Relaxed crystal structures

Fe2Ni2PdAs4 (P4/mmm), relaxed in r2SCAN+rVV10:
{"group": "P4/mmm", "cell": {"a": 3.427, "c": 11.366}, "sites": [["Fe", "2e", 0, 0.5, 0.5], ["Ni", "2g", 0, 0, 0.3183], ["Pd", "1c", 0.5, 0.5, 0], ["As", "2g", 0, 0, 0.1122], ["As", "2h", 0.5, 0.5, 0.3339]]}

Fe2Ni2PdAs4 (P21/m), relaxed in r2SCAN+rVV10:
{"group": "P2_1/m", "cell": {"a": 5.386, "b": 3.676, "c": 13.047, "beta": 91.6}, "sites": [["Ni", "2e", 0.1607, 0.25, 0.0379], ["As", "2e", 0.7327, 0.25, 0.062], ["Fe", "2e", 0.4764, 0.75, 0.1237], ["Fe", "2e", 0.9698, 0.75, 0.1627], ["As", "2e", 0.2566, 0.25, 0.2166], ["As", "2e", 0.6724, 0.75, 0.2992], ["Ni", "2e", 0.4765, 0.25, 0.3878], ["Pd", "2e", -0.0275, 0.25, 0.3659], ["As", "2e", 0.2588, 0.75, 0.4623]]}

Fe2Ni2PdAs4 (P21/m), relaxed in r2SCAN+rVV10:
{"group": "P2_1/m", "cell": {"a": 5.618, "b": 3.465, "c": 12.963, "beta": 94.85}, "sites": [["Ni", "2e", 0.1424, 0.25, 0.0481], ["As", "2e", 0.7063, 0.25, 0.0517], ["Ni", "2e", 0.4483, 0.75, 0.1362], ["Pd", "2e", 0.9345, 0.75, 0.1744], ["As", "2e", 0.2573, 0.25, 0.2296], ["As", "2e", 0.6561, 0.75, 0.3088], ["Fe", "2e", 0.4762, 0.25, 0.409], ["Fe", "2e", 0.9685, 0.25, 0.3594], ["As", "2e", 0.1975, 0.75, 0.463]]}

Fe2Ni2PdAs4 (Cm), relaxed in r2SCAN+rVV10:
{"group": "Cm", "cell": {"a": 116.386, "b": 3.694, "c": 5.016, "beta": 91.09}, "sites": [["Fe", "2a", 0, 0, 0], ["Fe", "2a", 0.0002, 0, 0.4895], ["As", "2a", 0.0094, 0.5, 0.7347], ["Ni", "2a", 0.0273, 0.5, -0.0003], ["Ni", "2a", 0.0273, 0.5, 0.4983], ["As", "2a", 0.0186, 0, 0.2466], ["As", "2a", 0.0357, 0, 0.7527], ["Ni", "2a", 0.0535, 0, 0.0126], ["Ni", "2a", 0.0534, 0, 0.5117], ["As", "2a", 0.045, 0.5, 0.2599], ["As", "2a", 0.062, 0.5, 0.7674], ["Ni", "2a", 0.0802, 0.5, 0.0291], ["Ni", "2a", 0.0794, 0.5, 0.5259], ["As", "2a", 0.0713, 0, 0.2671], ["As", "2a", 0.0875, 0, 0.766], ["Pd", "2a", 0.1045, 0, 0.0512], ["Ni", "2a", 0.1098, 0, 0.5517], ["As", "2a", 0.0982, 0.5, 0.3489], ["As", "2a", 0.1159, 0.5, 0.8141], ["Pd", "2a", 0.1349, 0.5, 0.0538], ["As", "2a", 0.1277, 0, 0.3574], ["As", "2a", 0.1411, 0, 0.7484], ["Pd", "2a", 0.1607, 0, 0.567], ["As", "2a", 0.1544, 0.5, 0.259], ["As", "2a", 0.167, 0.5, 0.8778], ["Pd", "2a", 0.1867, 0.5, 0.0778], ["As", "2a", 0.1804, 0, 0.3817], ["As", "2a", 0.193, 0, 0.7733], ["Pd", "2a", 0.2127, 0, 0.5892], ["As", "2a", 0.2063, 0.5, 0.2791], ["As", "2a", 0.219, 0.5, 0.8987], ["Pd", "2a", 0.2386, 0.5, 0.1011], ["As", "2a", 0.2323, 0, 0.4064], ["As", "2a", 0.245, 0, 0.7987], ["Pd", "2a", 0.2644, 0, 0.6107], ["As", "2a", 0.2583, 0.5, 0.2998], ["As", "2a", 0.2716, 0.5, 0.9205], ["Ni", "2a", 0.2896, 0.5, 0.1313], ["Pd", "2a", 0.2948, 0.5, 0.6355], ["As", "2a", 0.2834, 0, 0.388], ["As", "2a", 0.3012, 0, 0.9388], ["Ni", "2a", 0.3199, 0, 0.1338], ["Ni", "2a", 0.3191, 0, 0.6364], ["As", "2a", 0.3118, 0.5, 0.3666], ["As", "2a", 0.328, 0.5, 0.8824], ["Ni", "2a", 0.3459, 0.5, 0.1434], ["Ni", "2a", 0.3459, 0.5, 0.6441], ["As", "2a", 0.3374, 0, 0.3917], ["As", "2a", 0.3544, 0, 0.8996], ["Ni", "2a", 0.3723, 0, 0.154], ["Ni", "2a", 0.3721, 0, 0.6539], ["As", "2a", 0.3636, 0.5, 0.399], ["As", "2a", 0.3806, 0.5, 0.9087], ["Ni", "2a", 0.3985, 0.5, 0.1659], ["Ni", "2a", 0.3981, 0.5, 0.6666], ["As", "2a", 0.3899, 0, 0.4113], ["As", "2a", 0.407, 0, 0.9164], ["As", "2a", 0.4162, 0.5, 0.4352], ["Fe", "2a", 0.4255, 0, 0.166], ["Fe", "2a", 0.4254, 0, 0.6768], ["Fe", "2a", 0.4368, 0.5, 0.3614], ["Fe", "2a", 0.4362, 0.5, 0.8644], ["Fe", "2a", 0.4469, 0, 0.5536], ["Fe", "2a", 0.447, 0, 1.0521], ["Fe", "2a", 0.4575, 0.5, 0.7394], ["Fe", "2a", 0.4575, 0.5, 0.2394], ["Fe", "2a", 0.468, 0, 0.9262], ["Fe", "2a", 0.4681, 0, 0.4262], ["Fe", "2a", 0.4786, 0.5, 0.1137], ["Fe", "2a", 0.4787, 0.5, 0.612], ["Fe", "2a", 0.4894, 0, 0.3015], ["Fe", "2a", 0.4888, 0, 0.8041]]}

Fe2Ni2PdAs4 (C2/m), relaxed in r2SCAN+rVV10:
{"group": "I2/m", "cell": {"a": 9.142, "b": 3.258, "c": 9.119, "beta": 90.6}, "sites": [["Pd", "2a", 0, 0, 0], ["Fe", "4i", 0.2937, 0, 0.3736], ["Ni", "4i", 0.6251, 0, 0.287], ["As", "4i", 0.0553, 0, 0.2739], ["As", "4i", 0.7289, 0, 0.0603]]}

Fe2Ni2PdAs4 (Cm), relaxed in r2SCAN+rVV10:
{"group": "Cm", "cell": {"a": 119.074, "b": 3.714, "c": 4.939, "beta": 88.99}, "sites": [["Ni", "2a", 0, 0, 0], ["Ni", "2a", 0.0003, 0, 0.5038], ["As", "2a", 0.0088, 0.5, 0.7448], ["Ni", "2a", 0.0265, 0.5, -0.0126], ["Ni", "2a", 0.0257, 0.5, 0.4843], ["As", "2a", 0.0172, 0, 0.2358], ["As", "2a", 0.0342, 0, 0.721], ["Ni", "2a", 0.05, 0, -0.0108], ["Ni", "2a", 0.053, 0, 0.4862], ["As", "2a", 0.0436, 0.5, 0.2482], ["As", "2a", 0.0594, 0.5, 0.7615], ["Ni", "2a", 0.077, 0.5, -0.0349], ["As", "2a", 0.0705, 0, 0.2497], ["As", "2a", 0.0824, 0, 0.6757], ["Pd", "2a", 0.1014, 0, 0.4543], ["As", "2a", 0.0948, 0.5, 0.1495], ["As", "2a", 0.1075, 0.5, 0.7586], ["Pd", "2a", 0.1268, 0.5, -0.0609], ["As", "2a", 0.1205, 0, 0.2465], ["As", "2a", 0.133, 0, 0.6292], ["Pd", "2a", 0.1523, 0, 0.4285], ["As", "2a", 0.146, 0.5, 0.1257], ["As", "2a", 0.1585, 0.5, 0.7322], ["Pd", "2a", 0.1777, 0.5, -0.0823], ["As", "2a", 0.1715, 0, 0.2261], ["As", "2a", 0.1839, 0, 0.6091], ["Pd", "2a", 0.2031, 0, 0.4068], ["As", "2a", 0.1969, 0.5, 0.1035], ["As", "2a", 0.2094, 0.5, 0.71], ["Pd", "2a", 0.2285, 0.5, -0.104], ["As", "2a", 0.2223, 0, 0.2049], ["As", "2a", 0.2348, 0, 0.5877], ["Pd", "2a", 0.254, 0, 0.3846], ["As", "2a", 0.2478, 0.5, 0.08], ["As", "2a", 0.2603, 0.5, 0.6866], ["Pd", "2a", 0.2794, 0.5, -0.1223], ["As", "2a", 0.2733, 0, 0.1873], ["As", "2a", 0.286, 0, 0.5672], ["Ni", "2a", 0.3038, 0, 0.3667], ["As", "2a", 0.2985, 0.5, 0.0818], ["As", "2a", 0.3103, 0.5, 0.6463], ["Ni", "2a", 0.3278, 0.5, -0.1345], ["Ni", "2a", 0.3309, 0.5, 0.3655], ["As", "2a", 0.3214, 0, 0.1485], ["As", "2a", 0.3372, 0, 0.6196], ["Ni", "2a", 0.3553, 0, -0.1588], ["Ni", "2a", 0.3545, 0, 0.343], ["As", "2a", 0.3467, 0.5, 0.0834], ["As", "2a", 0.3633, 0.5, 0.5837], ["Ni", "2a", 0.3804, 0.5, -0.1676], ["Ni", "2a", 0.3807, 0.5, 0.3347], ["As", "2a", 0.3723, 0, 0.0896], ["As", "2a", 0.3895, 0, 0.5826], ["As", "2a", 0.3978, 0.5, 0.0725], ["Ni", "2a", 0.4067, 0, -0.1814], ["Ni", "2a", 0.4063, 0, 0.3149], ["Fe", "2a", 0.4177, 0.5, 0.0302], ["Fe", "2a", 0.4164, 0.5, 0.5316], ["Fe", "2a", 0.4276, 0, 0.2194], ["Fe", "2a", 0.4275, 0, 0.7164], ["Fe", "2a", 0.4377, 0.5, 0.3943], ["Fe", "2a", 0.4379, 0.5, -0.1063], ["Fe", "2a", 0.4482, 0, 0.5709], ["Fe", "2a", 0.4482, 0, 0.0712], ["Fe", "2a", 0.4584, 0.5, 0.7492], ["Fe", "2a", 0.4584, 0.5, 0.2495], ["Fe", "2a", 0.4688, 0, -0.0731], ["Fe", "2a", 0.4689, 0, 0.4261], ["Fe", "2a", 0.4792, 0.5, 0.1043], ["Fe", "2a", 0.4791, 0.5, 0.6012], ["Fe", "2a", 0.4902, 0, 0.2885], ["Fe", "2a", 0.4889, 0, 0.7901]]}

Fe2Ni2PdAs4 (P21/m), relaxed in r2SCAN+rVV10:
{"group": "P2_1/m", "cell": {"a": 5.324, "b": 3.586, "c": 13.654, "beta": 90.97}, "sites": [["Fe", "2e", 0.1804, 0.25, 0.0452], ["As", "2e", 0.6973, 0.25, 0.0717], ["Ni", "2e", 0.461, 0.75, 0.1477], ["Fe", "2e", 0.9686, 0.75, 0.1465], ["As", "2e", 0.249, 0.25, 0.2291], ["As", "2e", 0.707, 0.75, 0.2982], ["Ni", "2e", 0.4928, 0.25, 0.3794], ["Pd", "2e", 0.9889, 0.25, 0.3839], ["As", "2e", 0.2868, 0.75, 0.4637]]}

Fe2Ni2PdAs4 (Pmn21), relaxed in r2SCAN+rVV10:
{"group": "Pmn2_1", "cell": {"a": 3.431, "b": 23.948, "c": 6.206}, "sites": [["Fe", "2a", 0, 0.0561, 0.001], ["Fe", "2a", 0, 0.1688, 0.0972], ["Fe", "2a", 0, 0.8289, 1], ["Fe", "2a", 0, 0.9426, 0.0877], ["Ni", "2a", 0, 0.3325, 0.3578], ["Ni", "2a", 0, 0.446, 0.2712], ["Ni", "2a", 0, 0.6083, 0.0188], ["Ni", "2a", 0, 0.7199, 0.1012], ["Pd", "2a", 0, 0.2824, 0.9834], ["Pd", "2a", 0, 0.5559, 0.3942], ["As", "2a", 0, 0.0091, 0.3705], ["As", "2a", 0, 0.1226, 0.7182], ["As", "2a", 0, 0.2371, 0.3767], ["As", "2a", 0, 0.3593, 0.7224], ["As", "2a", 0, 0.5142, 0.0024], ["As", "2a", 0, 0.6347, 0.6531], ["As", "2a", 0, 0.7875, 0.3678], ["As", "2a", 0, 0.8964, 0.7217]]}

Ni5As4 (Pmn21), relaxed in r2SCAN+rVV10:
{"group": "Pmn2_1", "cell": {"a": 3.549, "b": 22.129, "c": 6.222}, "sites": [["Ni", "2a", 0, 0.0569, 0.06], ["Ni", "2a", 0, 0.1711, 0.0787], ["Ni", "2a", 0, 0.8297, 1.0564], ["Ni", "2a", 0, 0.9432, 0.069], ["Ni", "2a", 0, 0.3332, 0.3626], ["Ni", "2a", 0, 0.447, 0.2883], ["Ni", "2a", 0, 0.6073, 0.0321], ["Ni", "2a", 0, 0.7188, 0.0963], ["Ni", "2a", 0, 0.285, 1.001], ["Ni", "2a", 0, 0.5585, 0.3988], ["As", "2a", 0, 0.001, 0.3965], ["As", "2a", 0, 0.1144, 0.7332], ["As", "2a", 0, 0.2307, 0.3967], ["As", "2a", 0, 0.3622, 0.7383], ["As", "2a", 0, 0.5067, -0.0065], ["As", "2a", 0, 0.637, 0.6554], ["As", "2a", 0, 0.7782, 0.3967], ["As", "2a", 0, 0.8885, 0.7336]]}

Ni5As4 (P21/m), relaxed in r2SCAN+rVV10:
{"group": "P2_1/m", "cell": {"a": 5.016, "b": 3.548, "c": 13.443, "beta": 93.48}, "sites": [["Ni", "2e", 0.2017, 0.25, 0.0435], ["As", "2e", 0.6927, 0.25, 0.0678], ["Ni", "2e", 0.4414, 0.75, 0.1627], ["Ni", "2e", 0.9393, 0.75, 0.1499], ["As", "2e", 0.1963, 0.25, 0.2295], ["As", "2e", 0.7285, 0.75, 0.305], ["Ni", "2e", 0.4827, 0.25, 0.3811], ["Ni", "2e", 0.982, 0.25, 0.387], ["As", "2e", 0.2503, 0.75, 0.462]]}
